Relaxed structures from a DFT study of gaseous Ti(SiH3)Cl3; name: trichloro(silyl)titanium

They can include metastable forms and fragments. An ion may have rearranged or come apart. Learned potentials proposed many of the starting structures.

The cation of Ti(SiH3)Cl3 (3 Cl, 3 H, 1 Si and 1 Ti atoms, charge +1, doublet), relaxed in ωB97X-D3(BJ):
8
pbc="F F F"
Ti 1.177 0.569 0.72
Si -1.102 -0.465 -0.685
H -2.366 -0.647 0.03
H -0.934 -0.987 -2.042
H 0.037 -0.996 0.19
Cl -0.581 1.577 -0.662
Cl 0.775 0.738 2.826
Cl 2.993 0.21 -0.377

The anion of Ti(SiH3)Cl3 (3 Cl, 3 H, 1 Si and 1 Ti atoms, charge -1, doublet), relaxed in ωB97X-D3(BJ):
8
pbc="F F F"
Ti 0.219 1.059 0.776
Si -0.202 -1.026 -0.673
H -1.412 -1.847 -0.32
H -0.415 -0.699 -2.125
H 0.906 -2.042 -0.704
Cl -1.627 2.37 0.446
Cl 0.52 0.095 2.804
Cl 2.012 2.091 -0.204

The neutral form of Ti(SiH3)Cl2 (2 Cl, 3 H, 1 Si and 1 Ti atoms, doublet), relaxed in ωB97X-D3(BJ):
7
pbc="F F F"
Ti 1.209 -0.314 -0.78
Si -0.858 0.252 0.656
H -0.419 0.717 2.005
H -1.668 1.343 0.05
H -1.735 -0.932 0.854
Cl 1.85 1.409 -1.988
Cl 1.621 -2.475 -0.797

The cation of Ti(SiH3)Cl2 (2 Cl, 3 H, 1 Si and 1 Ti atoms, charge +1, triplet), relaxed in ωB97X-D3(BJ):
7
pbc="F F F"
Ti 1.777 -0.599 0.308
Si -0.691 0.625 -0.304
H -1.768 -0.328 -0.036
H -1.006 1.893 -0.968
H 0.436 -0.038 -1.088
Cl 0.329 1.055 1.486
Cl 0.924 -2.609 0.602

The anion of Ti(SiH3)Cl2 (2 Cl, 3 H, 1 Si and 1 Ti atoms, charge -1, triplet), relaxed in ωB97X-D3(BJ):
7
pbc="F F F"
Ti 0.968 -0.497 -1.066
Si -0.724 0.319 0.792
H -0.157 1.157 1.915
H -1.876 1.183 0.337
H -1.45 -0.756 1.566
Cl 1.964 1.366 -2.068
Cl 1.275 -2.772 -1.475
